Relaxed surfaces of Ga4SiO8 (C2/m)

Miller indices refer to the conventional cell with roughly a = 12.5 Å, b = 3.0 Å, c = 9.4 Å, beta = 126.3°. A slab's termination, or an adsorbate's site, needn't be the most stable one. Unless it was free, the lattice is the bulk crystal's, which may come from another functional.

A (20-1) slab (8 Ga, 16 O and 2 Si atoms), relaxed in r2SCAN:
26
Lattice="2.9423 0 0 1.4712 7.5413 0 0 0 26.5302" pbc="T T F"
O 2.942 3.16 6.908
Ga 1.471 2.979 7.826
O 1.471 1.501 9.051
O 1.471 4.45 9.176
Ga 2.942 5.732 9.415
O 1.471 6.952 9.361
Si 2.942 1.032 10.043
O 2.942 2.586 10.822
Ga 1.471 3.725 11.138
O 1.471 0.511 11.152
O 2.942 5.164 11.304
Ga 2.942 6.709 12.392
O 1.471 3.491 13.083
O 1.471 6.686 13.447
Ga 2.942 3.468 14.139
O 2.942 5.013 15.227
O 2.942 2.125 15.379
Ga 1.471 6.453 15.392
O 1.471 0.05 15.708
Si 1.471 1.604 16.487
Ga 2.942 4.446 17.115
O 1.471 3.225 17.169
O 1.471 5.727 17.354
O 2.942 1.135 17.48
Ga 1.471 7.199 18.704
O 2.942 7.017 19.623

A (10-1) slab (12 Ga, 24 O and 3 Si atoms), relaxed in r2SCAN:
39
Lattice="2.9423 0 0 0 10.1286 0 0 0 26.4066" pbc="T T F"
O 0.004 3.674 7.137
O 1.476 6.392 7.381
Ga 0.004 5.416 7.515
O 1.476 9.559 7.678
O 0.004 1.345 7.789
Ga 1.476 2.499 7.75
Si 0.004 9.791 8.357
O 0.004 8.109 8.937
Ga 1.476 7.122 9.397
O 1.476 3.154 9.584
O 0.004 5.688 9.631
O 0.004 0.15 10.002
Ga 0.004 3.939 10.3
O 1.476 7.912 11.344
Ga 1.476 9.925 11.256
O 0.004 3.719 12.109
O 0.004 0.259 12.42
Ga 0.004 7.016 12.399
O 1.476 5.744 12.574
Si 1.476 4.117 13.195
O 1.476 2.489 13.816
Ga 0.004 1.218 13.991
O 0.004 7.975 13.97
O 0.004 4.515 14.281
O 1.476 0.322 15.046
Ga 1.476 8.438 15.134
Ga 0.004 4.295 16.09
O 0.004 8.084 16.388
O 0.004 2.546 16.759
O 1.476 5.08 16.806
Ga 1.476 1.112 16.993
O 0.004 0.125 17.453
Si 0.004 8.571 18.033
Ga 1.476 5.735 18.64
O 0.004 6.889 18.601
O 1.476 8.803 18.712
Ga 0.004 2.818 18.875
O 1.476 1.842 19.009
O 0.004 4.56 19.253

A (71-1) slab (32 Ga, 64 O and 8 Si atoms), relaxed in r2SCAN:
104
Lattice="9.7644 0 0 3.2006 10.0367 0 0 0 24.0344" pbc="T T F"
O 7.809 2.866 6.478
O 0.605 1.831 6.795
O 2.001 5.346 6.897
O 12.152 8.776 6.946
O 5.155 4.434 6.955
O 3.366 0.102 7.337
Ga 6.249 3.109 7.346
Ga 2.365 7.038 7.304
O 9.379 9.371 7.339
Si 9.026 2.432 7.446
O 8.582 5.898 7.382
Ga 2.175 1.337 7.474
Ga 9.048 7.601 7.713
O 9.511 3.779 8.35
Ga 1.608 4.288 8.283
Ga 11.133 9.491 8.306
Ga 5.043 5.458 8.395
O 3.909 6.873 8.396
Ga 4.812 0.055 8.504
O 8.326 1.353 8.469
O 2.637 2.765 8.544
O 5.461 1.934 8.575
O 10.701 7.435 8.681
Si 8.182 5.089 8.754
O 6.635 6.245 8.942
O 7.15 3.827 9.167
O 8.038 8.213 9.163
Ga 3.937 7.943 9.844
O 12.58 9.335 9.79
Ga 7.093 1.854 9.898
Ga 4.008 2.524 9.905
O 1.881 5.133 9.929
O 9.901 10.029 9.907
O 4.589 4.483 9.986
O 8.786 5.735 10.122
O 5.647 8.579 10.099
O 3.861 0.65 10.155
Ga 10.442 6.44 10.246
Si 6.935 7.454 10.154
O 8.521 1.823 11.179
O 5.798 2.512 11.217
Ga 9.585 0.346 11.254
Ga 6.1 4.457 11.256
Ga 3.158 4.948 11.314
O 6.401 6.377 11.344
O 1.59 0.933 11.356
O 3.584 6.954 11.39
Ga 9.353 9.052 11.359
Si 6.221 9.804 11.415
O 3.032 3.055 11.463
O 7.561 8.591 11.49
O 10.509 7.646 11.61
O 7.604 4.27 12.425
O 10.552 3.325 12.545
Si 2.128 2.112 12.619
O 4.764 4.961 12.645
O 5.316 8.861 12.572
O 3.558 0.946 12.678
Ga 8.76 2.863 12.676
O 1.948 5.539 12.69
Ga 5.19 6.967 12.72
Ga 5.328 1.533 12.78
Ga 12.013 7.459 12.779
O 12.315 9.404 12.818
O 6.391 0.056 12.856
Ga 7.671 5.475 13.788
O 1.287 1.229 13.88
O 2.702 3.336 13.935
Si 11.178 4.462 13.881
O 9.327 6.181 13.912
O 3.76 7.432 14.049
Ga 7.819 0.025 14.136
O 8.212 1.887 14.127
O 6.468 6.783 14.105
Ga 4.341 9.391 14.129
O 5.533 2.581 14.244
Ga 4.411 3.973 14.19
O 10.075 3.703 14.871
O 10.963 8.089 14.867
O 11.478 5.67 15.092
Si 9.931 6.827 15.28
O 7.412 4.481 15.354
Ga 10.1 1.824 15.531
O 5.712 9.151 15.49
O 12.652 9.982 15.459
O 6.586 0.526 15.565
O 4.44 5.042 15.638
Ga 3.306 6.458 15.639
Ga 6.98 2.425 15.729
O 8.602 8.137 15.685
Ga 6.741 7.628 15.751
Ga 9.065 4.315 16.321
Ga 2.973 0.542 16.561
Si 9.087 9.484 16.589
O 1.782 1.777 16.697
O 8.734 2.544 16.695
Ga 5.984 4.878 16.73
O 9.531 6.018 16.652
Ga 11.864 8.807 16.688
O 5.961 3.14 17.089
O 6.348 6.57 17.137
O 3.194 7.482 17.08
O 4.543 0.048 17.239
O 10.304 9.05 17.556

A (40-3) slab (16 Ga, 32 O and 4 Si atoms), relaxed in r2SCAN:
52
Lattice="2.9423 0 0 1.4712 16.7677 0 0 0 24.5437" pbc="T T F"
O 2.949 2.636 7.124
O 1.477 12.838 7.154
O 1.477 6.903 7.519
O 1.477 0.723 7.674
Si 1.477 2.492 7.826
O 1.477 4.445 7.885
Ga 2.949 5.546 7.985
Ga 2.949 13.295 8
Ga 1.477 16.425 8.274
Ga 1.477 8.4 8.43
O 2.949 15.145 8.529
O 2.949 9.227 9.023
O 1.477 2.465 9.502
O 2.949 12.463 9.754
O 2.949 6.195 9.851
O 1.477 16.75 10.207
Ga 2.949 1.852 10.719
Si 1.477 12.546 10.821
O 1.477 14.238 10.833
Ga 2.949 15.464 10.78
Ga 1.477 6.367 10.934
Ga 2.949 9.614 11.048
O 1.477 10.776 10.98
O 1.477 8.247 11.323
O 1.477 1.988 11.901
O 2.949 12.536 12.081
O 1.477 5.371 12.421
O 2.949 15.919 12.601
O 2.949 9.66 13.179
O 2.949 7.131 13.522
Ga 1.477 8.293 13.454
Ga 2.949 11.54 13.568
Ga 1.477 2.443 13.722
O 2.949 3.669 13.669
Si 2.949 5.361 13.681
Ga 1.477 16.055 13.783
O 2.949 1.157 14.295
O 1.477 5.444 14.748
O 1.477 11.712 14.651
O 2.949 15.442 14.999
O 1.477 8.68 15.479
O 1.477 2.762 15.973
Ga 2.949 9.507 16.072
Ga 2.949 1.482 16.228
Ga 1.477 4.612 16.502
Ga 1.477 12.361 16.517
O 2.949 13.463 16.617
Si 2.949 15.415 16.676
O 1.477 0.417 16.828
O 2.949 11.004 16.983
O 2.949 5.069 17.348
O 1.477 15.271 17.378
